Relaxed surfaces of SrSnCdS4 (I-4)

Miller indices refer to the conventional cell with roughly a = 6.8 Å, c = 7.8 Å. A slab's termination, or an adsorbate's site, needn't be the most stable one. Unless it was free, the lattice is the bulk crystal's, which may come from another functional.

A (100) slab (4 Cd, 16 S, 4 Sn and 4 Sr atoms), relaxed in r2SCAN:
28
Lattice="6.8419 0 0 0 7.8901 0 0 0 28.4873" pbc="T T F"
S 1.072 5.818 7.517
S 5.784 2.352 7.608
Sn 0.218 4.078 8.76
Cd 3.98 2.655 9.22
Sr 0.09 0.027 9.299
S 1.707 2.653 10.12
S 5.438 4.981 10.395
S 2.05 6.402 11.124
S 4.949 1.295 11.275
Cd 6.821 5.72 12.459
Sn 3.442 7.791 12.497
Sr 3.432 3.813 12.626
S 2.041 1.252 13.909
S 4.803 6.372 13.874
S 5.46 2.427 14.613
S 1.38 5.197 14.578
Sr 6.831 7.758 15.861
Cd 3.442 1.775 16.029
Sn 6.821 3.846 15.99
S 5.314 5.24 17.212
S 1.371 2.457 17.363
S 4.825 1.036 18.093
S 1.714 6.598 18.367
Sr 3.331 3.972 19.189
Cd 6.283 6.6 19.267
Sn 3.203 0.133 19.728
S 4.479 6.297 20.879
S 2.349 1.873 20.971

A (100) slab (6 Cd, 24 S, 6 Sn and 6 Sr atoms), relaxed in r2SCAN with the first 14 atoms held:
42
Lattice="6.8419 0 0 0 7.8901 0 0 0 35.3293" pbc="T T F"
S 5.467 2.58 14.542
S 1.412 5.311 14.579
Sr 0 0 15.954
Cd 3.421 1.973 15.954
Sn 0 3.945 15.954
S 5.43 5.311 17.329
S 1.375 2.58 17.366
S 4.833 1.366 18
S 2.046 6.525 17.963
Sn 3.421 0 19.375
Sr 3.421 3.945 19.375
Cd 0 5.918 19.375
S 2.009 1.366 20.75
S 4.796 6.525 20.787
S 1.098 5.911 7.529
S 5.798 2.451 7.617
Sn 0.23 4.176 8.772
Cd 3.985 2.735 9.217
Sr 0.101 0.115 9.308
S 1.718 2.747 10.125
S 5.459 5.096 10.406
S 2.068 6.509 11.142
S 4.959 1.389 11.275
Sn 3.455 0.013 12.52
Cd 6.83 5.837 12.484
Sr 3.433 3.944 12.594
S 2.019 1.375 13.883
S 4.82 6.495 13.915
S 5.443 2.549 21.415
S 1.402 5.32 21.447
Sr 6.83 7.889 22.735
Cd 3.433 1.892 22.846
Sn 6.808 3.958 22.809
S 5.304 5.334 24.054
S 1.353 2.564 24.187
S 4.803 1.151 24.923
S 1.703 6.692 25.204
Sr 3.32 4.06 26.021
Cd 6.278 6.68 26.112
Sn 3.191 0.231 26.557
S 4.465 6.396 27.712
S 2.323 1.966 27.8
